Relaxed structures from a DFT study of these cases:
- a single Cu adatom on W(110)
- a 2-atom Cu cluster on W(110)
- a 3-atom Cu cluster on W(110)
- a 4-atom Cu cluster on W(110)
- a 5-atom Cu cluster on W(110)
- a 6-atom Cu cluster on W(110)

They can include metastable forms and reference structures, such as a clean host or a free molecule. Learned potentials proposed many of the starting structures, and made any amorphous part.

A slab (Cu3W96), relaxed in PBEsol with the first 48 atoms held:
99
Lattice="10.9275 -7.7269 0 7.285 10.3025 0 0 0 25.1433" pbc="T T F"
W 7.285 -5.151 1.995
W 10.017 -5.151 1.995
W 3.643 -2.575 1.995
W 6.375 -2.575 1.995
W 9.106 -2.575 1.995
W 11.838 -2.575 1.995
W 0 0 1.995
W 2.732 0 1.995
W 5.464 0 1.995
W 8.195 0 1.995
W 10.927 0 1.995
W 13.659 0 1.995
W 1.821 2.575 1.995
W 4.553 2.575 1.995
W 7.285 2.575 1.995
W 10.017 2.575 1.995
W 12.749 2.575 1.995
W 15.481 2.575 1.995
W 3.643 5.151 1.995
W 6.375 5.151 1.995
W 9.106 5.151 1.995
W 11.838 5.151 1.995
W 5.464 7.727 1.995
W 8.195 7.727 1.995
W 9.106 -6.439 4.227
W 5.464 -3.863 4.227
W 8.195 -3.863 4.227
W 10.927 -3.863 4.227
W 1.821 -1.288 4.227
W 4.553 -1.288 4.227
W 7.285 -1.288 4.227
W 10.017 -1.288 4.227
W 12.749 -1.288 4.227
W 0.911 1.288 4.227
W 3.643 1.288 4.227
W 6.375 1.288 4.227
W 9.106 1.288 4.227
W 11.838 1.288 4.227
W 14.57 1.288 4.227
W 2.732 3.863 4.227
W 5.464 3.863 4.227
W 8.195 3.863 4.227
W 10.927 3.863 4.227
W 13.659 3.863 4.227
W 4.553 6.439 4.227
W 7.285 6.44 4.227
W 10.017 6.44 4.227
W 6.375 9.015 4.227
W 13.662 0.015 6.443
W 3.65 5.163 6.448
W 8.193 7.712 6.443
W 7.277 10.291 6.448
W 10.013 -5.162 6.454
W 7.282 -5.15 6.46
W 3.644 -2.573 6.461
W 6.372 -2.57 6.47
W 9.11 -2.579 6.472
W 11.839 -2.576 6.469
W 2.731 0.001 6.469
W 5.46 0.003 6.472
W 8.198 -0.005 6.47
W 10.926 -0.002 6.461
W 1.821 2.576 6.474
W 4.557 2.587 6.454
W 7.288 2.574 6.46
W 10.018 2.571 6.459
W 12.745 2.582 6.456
W 15.476 2.576 6.456
W 9.11 5.145 6.456
W 6.379 5.151 6.456
W 11.837 5.156 6.459
W 5.464 7.727 6.454
W 5.46 -3.851 8.619
W 8.192 -3.865 8.623
W 7.285 -1.288 8.626
W 12.77 -1.222 8.613
W 6.378 1.29 8.623
W 9.11 1.276 8.619
W 11.831 1.301 8.616
W 14.565 1.297 8.607
W 5.473 3.868 8.608
W 8.202 3.855 8.616
W 10.928 3.863 8.617
W 13.653 3.872 8.616
W 16.381 3.858 8.608
W 4.56 6.447 8.607
W 7.29 6.43 8.607
W 10.024 6.426 8.616
W 9.085 8.949 8.614
W 6.368 9.006 8.607
W 10.892 -3.919 8.66
W 13.705 -3.793 8.652
W 4.531 -1.273 8.653
W 10.039 -1.303 8.653
W 0.864 1.218 8.652
W 3.678 1.344 8.66
Cu 12.05 -2.739 10.51
Cu 2.523 0.162 10.51
Cu 1.823 2.575 10.527

A slab (Cu3W96), relaxed in RPBE with the first 48 atoms held:
99
Lattice="11.0765 -7.8323 0 7.3843 10.443 0 0 0 25.4863" pbc="T T F"
W 7.384 -5.222 2.023
W 10.153 -5.222 2.023
W 3.692 -2.61 2.023
W 6.462 -2.61 2.023
W 9.231 -2.61 2.023
W 12 -2.61 2.023
W 0 0 2.023
W 2.769 0 2.023
W 5.538 0 2.023
W 8.307 0 2.023
W 11.076 0 2.023
W 13.846 0 2.023
W 1.846 2.61 2.023
W 4.615 2.61 2.023
W 7.384 2.61 2.023
W 10.153 2.61 2.023
W 12.923 2.61 2.023
W 15.692 2.61 2.023
W 3.693 5.222 2.023
W 6.462 5.222 2.023
W 9.231 5.222 2.023
W 12 5.222 2.023
W 5.538 7.832 2.023
W 8.307 7.832 2.023
W 9.231 -6.527 4.284
W 5.538 -3.916 4.284
W 8.307 -3.916 4.284
W 11.076 -3.916 4.284
W 1.846 -1.306 4.284
W 4.615 -1.306 4.284
W 7.384 -1.306 4.284
W 10.153 -1.306 4.284
W 12.923 -1.306 4.284
W 0.923 1.306 4.284
W 3.692 1.306 4.284
W 6.462 1.306 4.284
W 9.231 1.306 4.284
W 12 1.306 4.284
W 14.769 1.306 4.284
W 2.769 3.916 4.284
W 5.538 3.916 4.284
W 8.307 3.916 4.284
W 11.076 3.916 4.284
W 13.846 3.916 4.284
W 4.615 6.527 4.284
W 7.384 6.527 4.284
W 10.153 6.527 4.284
W 6.462 9.138 4.284
W 14.762 -2.61 6.549
W 2.776 0.007 6.544
W 5.549 0.011 6.534
W 8.314 -0.001 6.549
W 6.45 5.211 6.534
W 9.223 5.215 6.543
W 10.151 -5.225 6.556
W 12.92 -5.219 6.552
W 3.694 -2.61 6.561
W 6.46 -2.612 6.557
W 9.227 -2.614 6.553
W 11.996 -2.609 6.551
W 0.005 -0.004 6.561
W 11.08 -0.002 6.551
W 13.849 0.003 6.553
W 4.613 2.612 6.55
W 7.387 2.61 6.55
W 10.156 2.608 6.552
W 12.925 2.614 6.556
W 15.698 2.609 6.561
W 11.994 5.226 6.561
W 14.763 5.224 6.561
W 5.54 7.833 6.557
W 8.306 7.832 6.562
W 12.002 -6.517 8.734
W 8.296 -3.916 8.735
W 11.07 -3.916 8.734
W 13.837 -3.911 8.731
W 4.66 -1.259 8.733
W 7.397 -1.305 8.732
W 10.158 -1.311 8.734
W 12.918 -1.3 8.734
W 15.679 -1.306 8.732
W 3.699 1.317 8.725
W 6.463 1.306 8.723
W 9.239 1.301 8.731
W 12.006 1.306 8.734
W 14.78 1.305 8.735
W 5.536 3.916 8.723
W 8.3 3.904 8.724
W 11.074 3.906 8.734
W 13.843 3.923 8.738
W 16.618 3.909 8.738
W 7.339 6.48 8.733
W 5.512 -3.896 8.778
W 1.883 -1.248 8.768
W 10.116 6.469 8.768
W 6.487 9.118 8.778
Cu 3.614 -2.557 10.72
Cu 8.391 7.774 10.72
Cu 9.695 7.834 12.726

A slab (Cu3W96), relaxed in PBEsol with the first 48 atoms held:
99
Lattice="10.9275 -7.7269 0 7.285 10.3025 0 0 0 25.1433" pbc="T T F"
W 7.285 -5.151 1.995
W 10.017 -5.151 1.995
W 3.643 -2.575 1.995
W 6.375 -2.575 1.995
W 9.106 -2.575 1.995
W 11.838 -2.575 1.995
W 0 0 1.995
W 2.732 0 1.995
W 5.464 0 1.995
W 8.195 0 1.995
W 10.927 0 1.995
W 13.659 0 1.995
W 1.821 2.575 1.995
W 4.553 2.575 1.995
W 7.285 2.575 1.995
W 10.017 2.575 1.995
W 12.749 2.575 1.995
W 15.481 2.575 1.995
W 3.643 5.151 1.995
W 6.375 5.151 1.995
W 9.106 5.151 1.995
W 11.838 5.151 1.995
W 5.464 7.727 1.995
W 8.195 7.727 1.995
W 9.106 -6.439 4.227
W 5.464 -3.863 4.227
W 8.195 -3.863 4.227
W 10.927 -3.863 4.227
W 1.821 -1.288 4.227
W 4.553 -1.288 4.227
W 7.285 -1.288 4.227
W 10.017 -1.288 4.227
W 12.749 -1.288 4.227
W 0.911 1.288 4.227
W 3.643 1.288 4.227
W 6.375 1.288 4.227
W 9.106 1.288 4.227
W 11.838 1.288 4.227
W 14.57 1.288 4.227
W 2.732 3.863 4.227
W 5.464 3.863 4.227
W 8.195 3.863 4.227
W 10.927 3.863 4.227
W 13.659 3.863 4.227
W 4.553 6.439 4.227
W 7.285 6.44 4.227
W 10.017 6.44 4.227
W 6.375 9.015 4.227
W 5.474 0.011 6.441
W 6.363 5.141 6.441
W 10.014 -5.154 6.464
W 12.746 -5.149 6.459
W 3.644 -2.576 6.471
W 6.373 -2.577 6.465
W 9.103 -2.579 6.46
W 11.835 -2.574 6.458
W 14.563 -2.574 6.457
W 0.005 -0.003 6.468
W 2.739 0.007 6.451
W 8.203 -0.001 6.457
W 10.931 -0.002 6.458
W 13.662 0.003 6.461
W 4.551 2.577 6.457
W 7.288 2.574 6.457
W 10.019 2.573 6.459
W 12.752 2.579 6.464
W 15.487 2.574 6.469
W 9.099 5.144 6.451
W 11.833 5.154 6.468
W 14.564 5.153 6.469
W 5.465 7.728 6.465
W 8.194 7.727 6.471
W 11.839 -6.427 8.616
W 8.184 -3.863 8.617
W 10.92 -3.863 8.615
W 13.65 -3.858 8.612
W 7.299 -1.287 8.614
W 10.021 -1.293 8.616
W 12.744 -1.282 8.616
W 15.466 -1.288 8.614
W 1.862 -1.225 8.646
W 4.601 -1.237 8.613
W 3.649 1.302 8.607
W 6.377 1.288 8.605
W 9.115 1.282 8.612
W 11.845 1.287 8.615
W 14.582 1.288 8.618
W 8.189 3.849 8.607
W 5.461 3.863 8.605
W 10.926 3.851 8.616
W 13.657 3.871 8.62
W 16.394 3.856 8.62
W 7.237 6.388 8.613
W 9.976 6.377 8.646
W 5.435 -3.842 8.66
W 6.403 8.994 8.66
Cu 8.286 7.666 10.525
Cu 10.841 7.785 10.525
Cu 9.564 7.726 12.452

A slab (Cu4W96), relaxed in r2SCAN+rVV10 with the first 48 atoms held:
100
Lattice="10.9521 -7.7443 0 7.3014 10.3257 0 0 0 25.2" pbc="T T F"
W 7.301 -5.163 2
W 10.039 -5.163 2
W 3.651 -2.581 2
W 6.389 -2.581 2
W 9.127 -2.581 2
W 11.865 -2.581 2
W 0 0 2
W 2.738 0 2
W 5.476 0 2
W 8.214 0 2
W 10.952 0 2
W 13.69 0 2
W 1.825 2.581 2
W 4.563 2.581 2
W 7.301 2.581 2
W 10.039 2.581 2
W 12.778 2.581 2
W 15.516 2.581 2
W 3.651 5.163 2
W 6.389 5.163 2
W 9.127 5.163 2
W 11.865 5.163 2
W 5.476 7.744 2
W 8.214 7.744 2
W 9.127 -6.454 4.236
W 5.476 -3.872 4.236
W 8.214 -3.872 4.236
W 10.952 -3.872 4.236
W 1.825 -1.291 4.236
W 4.563 -1.291 4.236
W 7.301 -1.291 4.236
W 10.039 -1.291 4.236
W 12.778 -1.291 4.236
W 0.913 1.291 4.236
W 3.651 1.291 4.236
W 6.389 1.291 4.236
W 9.127 1.291 4.236
W 11.865 1.291 4.236
W 14.603 1.291 4.236
W 2.738 3.872 4.236
W 5.476 3.872 4.236
W 8.214 3.872 4.236
W 10.952 3.872 4.236
W 13.69 3.872 4.236
W 4.563 6.454 4.236
W 7.301 6.454 4.236
W 10.039 6.454 4.236
W 6.389 9.035 4.236
W 10.95 -7.74 6.49
W 10.038 -5.162 6.491
W 12.773 -5.162 6.49
W 3.655 -2.582 6.49
W 6.39 -2.583 6.491
W 9.135 -2.569 6.478
W 11.874 -2.575 6.468
W 2.738 0 6.498
W 5.478 -0.004 6.49
W 8.217 0.01 6.468
W 10.958 0.009 6.467
W 13.695 -0.004 6.474
W 4.559 2.575 6.483
W 7.297 2.586 6.475
W 10.034 2.585 6.474
W 12.771 2.572 6.468
W 15.513 2.571 6.468
W 3.657 5.16 6.475
W 6.389 5.163 6.476
W 9.121 5.165 6.475
W 11.856 5.157 6.468
W 14.594 5.151 6.478
W 5.48 7.74 6.475
W 8.219 7.751 6.483
W 12.793 -1.289 8.635
W 10.082 -1.231 8.648
W 6.383 1.304 8.643
W 9.123 1.306 8.635
W 11.865 1.291 8.637
W 14.606 1.276 8.635
W 13.648 3.812 8.648
W 2.752 3.871 8.643
W 5.475 3.87 8.643
W 8.204 3.88 8.64
W 10.937 3.87 8.635
W 4.574 6.446 8.64
W 7.303 6.455 8.643
W 10.026 6.454 8.643
W 6.394 9.022 8.643
W 11.829 -6.428 8.691
W 8.214 -3.872 8.677
W 11.007 -3.802 8.672
W 1.831 -1.283 8.653
W 4.599 -1.316 8.691
W 7.349 -1.216 8.672
W 3.645 1.283 8.653
W 16.38 3.797 8.672
W 12.723 6.384 8.672
Cu 9.887 -5.055 10.543
Cu 6.548 -2.694 10.544
Cu 7.345 -5.109 10.592
Cu 9.091 -2.64 10.591

A slab (Cu4W96), relaxed in r2SCAN+rVV10 with the first 48 atoms held:
100
Lattice="10.9521 -7.7443 0 7.3014 10.3257 0 0 0 25.2" pbc="T T F"
W 7.301 -5.163 2
W 10.039 -5.163 2
W 3.651 -2.581 2
W 6.389 -2.581 2
W 9.127 -2.581 2
W 11.865 -2.581 2
W 0 0 2
W 2.738 0 2
W 5.476 0 2
W 8.214 0 2
W 10.952 0 2
W 13.69 0 2
W 1.825 2.581 2
W 4.563 2.581 2
W 7.301 2.581 2
W 10.039 2.581 2
W 12.778 2.581 2
W 15.516 2.581 2
W 3.651 5.163 2
W 6.389 5.163 2
W 9.127 5.163 2
W 11.865 5.163 2
W 5.476 7.744 2
W 8.214 7.744 2
W 9.127 -6.454 4.236
W 5.476 -3.872 4.236
W 8.214 -3.872 4.236
W 10.952 -3.872 4.236
W 1.825 -1.291 4.236
W 4.563 -1.291 4.236
W 7.301 -1.291 4.236
W 10.039 -1.291 4.236
W 12.778 -1.291 4.236
W 0.913 1.291 4.236
W 3.651 1.291 4.236
W 6.389 1.291 4.236
W 9.127 1.291 4.236
W 11.865 1.291 4.236
W 14.603 1.291 4.236
W 2.738 3.872 4.236
W 5.476 3.872 4.236
W 8.214 3.872 4.236
W 10.952 3.872 4.236
W 13.69 3.872 4.236
W 4.563 6.454 4.236
W 7.301 6.454 4.236
W 10.039 6.454 4.236
W 6.389 9.035 4.236
W 10.948 -7.742 6.486
W 7.307 -5.156 6.476
W 10.047 -5.152 6.468
W 6.389 -2.581 6.486
W 9.13 -2.571 6.461
W 11.869 -2.584 6.471
W 2.734 -0.004 6.482
W 5.473 -0.001 6.479
W 8.208 0.004 6.473
W 10.943 -0.007 6.461
W 13.683 -0.011 6.468
W 16.425 0.003 6.486
W 1.832 2.58 6.476
W 4.567 2.579 6.477
W 7.301 2.585 6.479
W 10.04 2.581 6.486
W 12.773 2.573 6.476
W 15.519 2.579 6.486
W 3.655 5.157 6.476
W 6.391 5.168 6.482
W 9.131 5.164 6.488
W 11.865 5.162 6.483
W 8.208 7.748 6.49
W 10.953 7.74 6.488
W 10.958 -3.867 8.633
W 4.561 -1.294 8.643
W 7.295 -1.283 8.642
W 10.037 -1.289 8.622
W 12.775 -1.298 8.633
W 0.928 1.293 8.642
W 3.657 1.287 8.645
W 6.379 1.298 8.641
W 9.117 1.294 8.642
W 2.751 3.863 8.638
W 5.482 3.868 8.645
W 8.216 3.876 8.643
W 13.674 3.884 8.644
W 4.566 6.439 8.642
W 10.046 6.449 8.648
W 7.295 6.466 8.647
W 9.113 9.037 8.647
W 9.184 -6.386 8.66
W 5.493 -3.871 8.676
W 8.24 -3.824 8.654
W 11.828 1.25 8.654
W 14.558 1.214 8.66
W 17.301 1.319 8.697
W 10.956 3.856 8.676
Cu 12.939 2.495 10.585
Cu 15.495 2.596 10.567
Cu 14.739 5.039 10.585
Cu 14.179 3.527 12.306

A slab (Cu4W96), relaxed in RPBE with the first 48 atoms held:
100
Lattice="11.0765 -7.8323 0 7.3843 10.443 0 0 0 25.4863" pbc="T T F"
W 7.384 -5.222 2.023
W 10.153 -5.222 2.023
W 3.692 -2.61 2.023
W 6.462 -2.61 2.023
W 9.231 -2.61 2.023
W 12 -2.61 2.023
W 0 0 2.023
W 2.769 0 2.023
W 5.538 0 2.023
W 8.307 0 2.023
W 11.076 0 2.023
W 13.846 0 2.023
W 1.846 2.61 2.023
W 4.615 2.61 2.023
W 7.384 2.61 2.023
W 10.153 2.61 2.023
W 12.923 2.61 2.023
W 15.692 2.61 2.023
W 3.693 5.222 2.023
W 6.462 5.222 2.023
W 9.231 5.222 2.023
W 12 5.222 2.023
W 5.538 7.832 2.023
W 8.307 7.832 2.023
W 9.231 -6.527 4.284
W 5.538 -3.916 4.284
W 8.307 -3.916 4.284
W 11.076 -3.916 4.284
W 1.846 -1.306 4.284
W 4.615 -1.306 4.284
W 7.384 -1.306 4.284
W 10.153 -1.306 4.284
W 12.923 -1.306 4.284
W 0.923 1.306 4.284
W 3.692 1.306 4.284
W 6.462 1.306 4.284
W 9.231 1.306 4.284
W 12 1.306 4.284
W 14.769 1.306 4.284
W 2.769 3.916 4.284
W 5.538 3.916 4.284
W 8.307 3.916 4.284
W 11.076 3.916 4.284
W 13.846 3.916 4.284
W 4.615 6.527 4.284
W 7.384 6.527 4.284
W 10.153 6.527 4.284
W 6.462 9.138 4.284
W 12.009 -2.604 6.538
W 8.311 0.011 6.538
W 11.084 0.01 6.535
W 13.851 -0.004 6.545
W 7.379 2.615 6.547
W 10.148 2.615 6.545
W 12.915 2.601 6.535
W 15.688 2.6 6.538
W 3.698 5.218 6.547
W 6.461 5.222 6.548
W 9.225 5.225 6.547
W 11.99 5.215 6.538
W 5.543 7.828 6.547
W 11.074 -7.826 6.563
W 10.149 -5.218 6.568
W 12.916 -5.221 6.563
W 3.699 -2.611 6.563
W 6.466 -2.614 6.568
W 9.239 -2.598 6.554
W 2.769 0 6.571
W 5.541 -0.006 6.563
W 4.61 2.603 6.556
W 14.76 5.209 6.554
W 8.312 7.84 6.556
W 1.851 -1.298 8.743
W 12.938 -1.303 8.723
W 10.197 -1.243 8.734
W 3.687 1.298 8.743
W 6.457 1.318 8.733
W 9.228 1.321 8.723
W 11.999 1.306 8.723
W 14.771 1.29 8.723
W 2.783 3.917 8.733
W 5.537 3.914 8.734
W 8.297 3.923 8.73
W 11.061 3.914 8.723
W 13.801 3.854 8.734
W 4.625 6.52 8.73
W 7.386 6.529 8.734
W 10.14 6.527 8.733
W 6.465 9.125 8.733
W 11.964 -6.502 8.782
W 8.307 -3.916 8.79
W 11.131 -3.844 8.767
W 4.651 -1.33 8.782
W 7.434 -1.231 8.768
W 16.565 3.841 8.768
W 12.869 6.455 8.767
Cu 7.41 -5.193 10.749
Cu 10.025 -5.131 10.702
Cu 6.596 -2.706 10.703
Cu 9.212 -2.644 10.749

A slab (Cu4W96), relaxed in PBEsol with the first 48 atoms held:
100
Lattice="10.9275 -7.7269 0 7.285 10.3025 0 0 0 25.1433" pbc="T T F"
W 7.285 -5.151 1.995
W 10.017 -5.151 1.995
W 3.643 -2.575 1.995
W 6.375 -2.575 1.995
W 9.106 -2.575 1.995
W 11.838 -2.575 1.995
W 0 0 1.995
W 2.732 0 1.995
W 5.464 0 1.995
W 8.195 0 1.995
W 10.927 0 1.995
W 13.659 0 1.995
W 1.821 2.575 1.995
W 4.553 2.575 1.995
W 7.285 2.575 1.995
W 10.017 2.575 1.995
W 12.749 2.575 1.995
W 15.481 2.575 1.995
W 3.643 5.151 1.995
W 6.375 5.151 1.995
W 9.106 5.151 1.995
W 11.838 5.151 1.995
W 5.464 7.727 1.995
W 8.195 7.727 1.995
W 9.106 -6.439 4.227
W 5.464 -3.863 4.227
W 8.195 -3.863 4.227
W 10.927 -3.863 4.227
W 1.821 -1.288 4.227
W 4.553 -1.288 4.227
W 7.285 -1.288 4.227
W 10.017 -1.288 4.227
W 12.749 -1.288 4.227
W 0.911 1.288 4.227
W 3.643 1.288 4.227
W 6.375 1.288 4.227
W 9.106 1.288 4.227
W 11.838 1.288 4.227
W 14.57 1.288 4.227
W 2.732 3.863 4.227
W 5.464 3.863 4.227
W 8.195 3.863 4.227
W 10.927 3.863 4.227
W 13.659 3.863 4.227
W 4.553 6.439 4.227
W 7.285 6.44 4.227
W 10.017 6.44 4.227
W 6.375 9.015 4.227
W 11.848 -2.568 6.445
W 8.199 0.012 6.445
W 10.934 0.01 6.444
W 12.742 2.566 6.444
W 15.477 2.564 6.445
W 11.828 5.144 6.445
W 10.925 -7.721 6.472
W 12.743 -5.151 6.472
W 10.014 -5.149 6.475
W 3.648 -2.576 6.472
W 6.377 -2.578 6.476
W 9.116 -2.562 6.458
W 2.732 0 6.48
W 5.466 -0.005 6.472
W 13.664 -0.004 6.453
W 4.548 2.568 6.464
W 7.28 2.58 6.456
W 10.012 2.579 6.453
W 3.648 5.148 6.455
W 14.56 5.137 6.458
W 6.374 5.151 6.456
W 9.1 5.155 6.455
W 5.469 7.723 6.456
W 8.201 7.735 6.464
W 8.195 -3.863 8.645
W 10.983 -3.787 8.647
W 1.828 -1.278 8.626
W 12.765 -1.285 8.606
W 7.338 -1.211 8.647
W 10.062 -1.224 8.619
W 3.636 1.278 8.626
W 6.37 1.302 8.617
W 9.103 1.304 8.606
W 11.838 1.288 8.606
W 14.573 1.271 8.606
W 13.614 3.8 8.619
W 16.337 3.786 8.647
W 2.747 3.864 8.617
W 5.462 3.861 8.616
W 8.185 3.871 8.612
W 10.911 3.861 8.606
W 4.564 6.432 8.612
W 7.287 6.441 8.616
W 10.002 6.439 8.617
W 12.694 6.363 8.647
W 6.379 9.001 8.617
W 11.798 -6.41 8.666
W 4.593 -1.316 8.666
Cu 9.859 -5.04 10.509
Cu 6.537 -2.691 10.51
Cu 7.319 -5.11 10.556
Cu 9.079 -2.621 10.556

A slab (Cu4W96), relaxed in RPBE with the first 48 atoms held:
100
Lattice="11.0765 -7.8323 0 7.3843 10.443 0 0 0 25.4863" pbc="T T F"
W 7.384 -5.222 2.023
W 10.153 -5.222 2.023
W 3.692 -2.61 2.023
W 6.462 -2.61 2.023
W 9.231 -2.61 2.023
W 12 -2.61 2.023
W 0 0 2.023
W 2.769 0 2.023
W 5.538 0 2.023
W 8.307 0 2.023
W 11.076 0 2.023
W 13.846 0 2.023
W 1.846 2.61 2.023
W 4.615 2.61 2.023
W 7.384 2.61 2.023
W 10.153 2.61 2.023
W 12.923 2.61 2.023
W 15.692 2.61 2.023
W 3.693 5.222 2.023
W 6.462 5.222 2.023
W 9.231 5.222 2.023
W 12 5.222 2.023
W 5.538 7.832 2.023
W 8.307 7.832 2.023
W 9.231 -6.527 4.284
W 5.538 -3.916 4.284
W 8.307 -3.916 4.284
W 11.076 -3.916 4.284
W 1.846 -1.306 4.284
W 4.615 -1.306 4.284
W 7.384 -1.306 4.284
W 10.153 -1.306 4.284
W 12.923 -1.306 4.284
W 0.923 1.306 4.284
W 3.692 1.306 4.284
W 6.462 1.306 4.284
W 9.231 1.306 4.284
W 12 1.306 4.284
W 14.769 1.306 4.284
W 2.769 3.916 4.284
W 5.538 3.916 4.284
W 8.307 3.916 4.284
W 11.076 3.916 4.284
W 13.846 3.916 4.284
W 4.615 6.527 4.284
W 7.384 6.527 4.284
W 10.153 6.527 4.284
W 6.462 9.138 4.284
W 7.392 -5.213 6.548
W 10.159 -5.21 6.542
W 9.233 -2.6 6.535
W 12.002 -2.613 6.545
W 8.302 0.004 6.547
W 11.067 -0.006 6.535
W 13.837 -0.01 6.542
W 1.852 2.61 6.55
W 12.917 2.601 6.548
W 3.695 5.216 6.55
W 11.072 -7.829 6.559
W 6.463 -2.611 6.559
W 2.765 -0.003 6.554
W 5.535 -0.001 6.552
W 16.61 0.003 6.559
W 4.619 2.608 6.55
W 7.384 2.614 6.552
W 10.154 2.61 6.559
W 15.696 2.608 6.559
W 6.463 5.226 6.554
W 9.235 5.222 6.561
W 12 5.221 6.556
W 8.301 7.837 6.562
W 11.078 7.828 6.561
W 11.079 -3.913 8.723
W 4.614 -1.31 8.735
W 7.379 -1.3 8.733
W 10.151 -1.304 8.712
W 12.92 -1.309 8.723
W 0.935 1.308 8.733
W 3.698 1.303 8.735
W 6.453 1.311 8.732
W 9.224 1.309 8.733
W 2.78 3.909 8.73
W 5.543 3.912 8.735
W 8.311 3.918 8.735
W 13.822 3.933 8.724
W 4.617 6.515 8.733
W 7.377 6.539 8.736
W 10.157 6.525 8.739
W 9.217 9.141 8.736
W 9.281 -6.467 8.758
W 5.55 -3.915 8.767
W 8.324 -3.882 8.755
W 14.729 1.238 8.758
W 11.973 1.278 8.755
W 17.504 1.329 8.792
W 11.08 3.905 8.767
Cu 15.796 2.537 10.744
Cu 13.167 2.511 10.762
Cu 14.944 5.024 10.762
Cu 14.488 3.462 12.599

A slab (Cu4W96), relaxed in PBEsol with the first 48 atoms held:
100
Lattice="10.9275 -7.7269 0 7.285 10.3025 0 0 0 25.1433" pbc="T T F"
W 7.285 -5.151 1.995
W 10.017 -5.151 1.995
W 3.643 -2.575 1.995
W 6.375 -2.575 1.995
W 9.106 -2.575 1.995
W 11.838 -2.575 1.995
W 0 0 1.995
W 2.732 0 1.995
W 5.464 0 1.995
W 8.195 0 1.995
W 10.927 0 1.995
W 13.659 0 1.995
W 1.821 2.575 1.995
W 4.553 2.575 1.995
W 7.285 2.575 1.995
W 10.017 2.575 1.995
W 12.749 2.575 1.995
W 15.481 2.575 1.995
W 3.643 5.151 1.995
W 6.375 5.151 1.995
W 9.106 5.151 1.995
W 11.838 5.151 1.995
W 5.464 7.727 1.995
W 8.195 7.727 1.995
W 9.106 -6.439 4.227
W 5.464 -3.863 4.227
W 8.195 -3.863 4.227
W 10.927 -3.863 4.227
W 1.821 -1.288 4.227
W 4.553 -1.288 4.227
W 7.285 -1.288 4.227
W 10.017 -1.288 4.227
W 12.749 -1.288 4.227
W 0.911 1.288 4.227
W 3.643 1.288 4.227
W 6.375 1.288 4.227
W 9.106 1.288 4.227
W 11.838 1.288 4.227
W 14.57 1.288 4.227
W 2.732 3.863 4.227
W 5.464 3.863 4.227
W 8.195 3.863 4.227
W 10.927 3.863 4.227
W 13.659 3.863 4.227
W 4.553 6.439 4.227
W 7.285 6.44 4.227
W 10.017 6.44 4.227
W 6.375 9.015 4.227
W 10.025 -5.139 6.447
W 9.11 -2.565 6.441
W 10.918 -0.007 6.441
W 13.65 -0.012 6.447
W 10.922 -7.724 6.469
W 7.293 -5.143 6.457
W 6.374 -2.576 6.467
W 11.842 -2.578 6.453
W 2.728 -0.004 6.462
W 5.46 -0.001 6.459
W 8.189 0.005 6.455
W 16.387 0.004 6.469
W 1.828 2.574 6.457
W 4.557 2.573 6.458
W 7.285 2.58 6.459
W 10.017 2.575 6.467
W 12.744 2.566 6.457
W 15.484 2.573 6.47
W 3.646 5.146 6.457
W 6.377 5.157 6.462
W 9.111 5.152 6.469
W 11.839 5.15 6.465
W 8.189 7.731 6.471
W 10.928 7.722 6.469
W 9.163 -6.367 8.637
W 10.934 -3.858 8.606
W 8.221 -3.813 8.63
W 4.551 -1.293 8.617
W 7.278 -1.278 8.615
W 10.014 -1.286 8.592
W 12.746 -1.296 8.606
W 11.799 1.247 8.63
W 14.521 1.21 8.637
W 0.926 1.292 8.616
W 3.648 1.284 8.617
W 6.365 1.294 8.614
W 9.095 1.291 8.615
W 2.745 3.854 8.611
W 5.469 3.86 8.617
W 8.2 3.867 8.616
W 13.644 3.874 8.612
W 4.555 6.423 8.616
W 10.024 6.434 8.621
W 7.278 6.453 8.619
W 9.091 9.017 8.619
W 5.482 -3.863 8.652
W 17.26 1.317 8.674
W 10.933 3.845 8.652
Cu 15.47 2.583 10.537
Cu 12.914 2.485 10.556
Cu 14.71 5.026 10.556
Cu 14.159 3.51 12.277
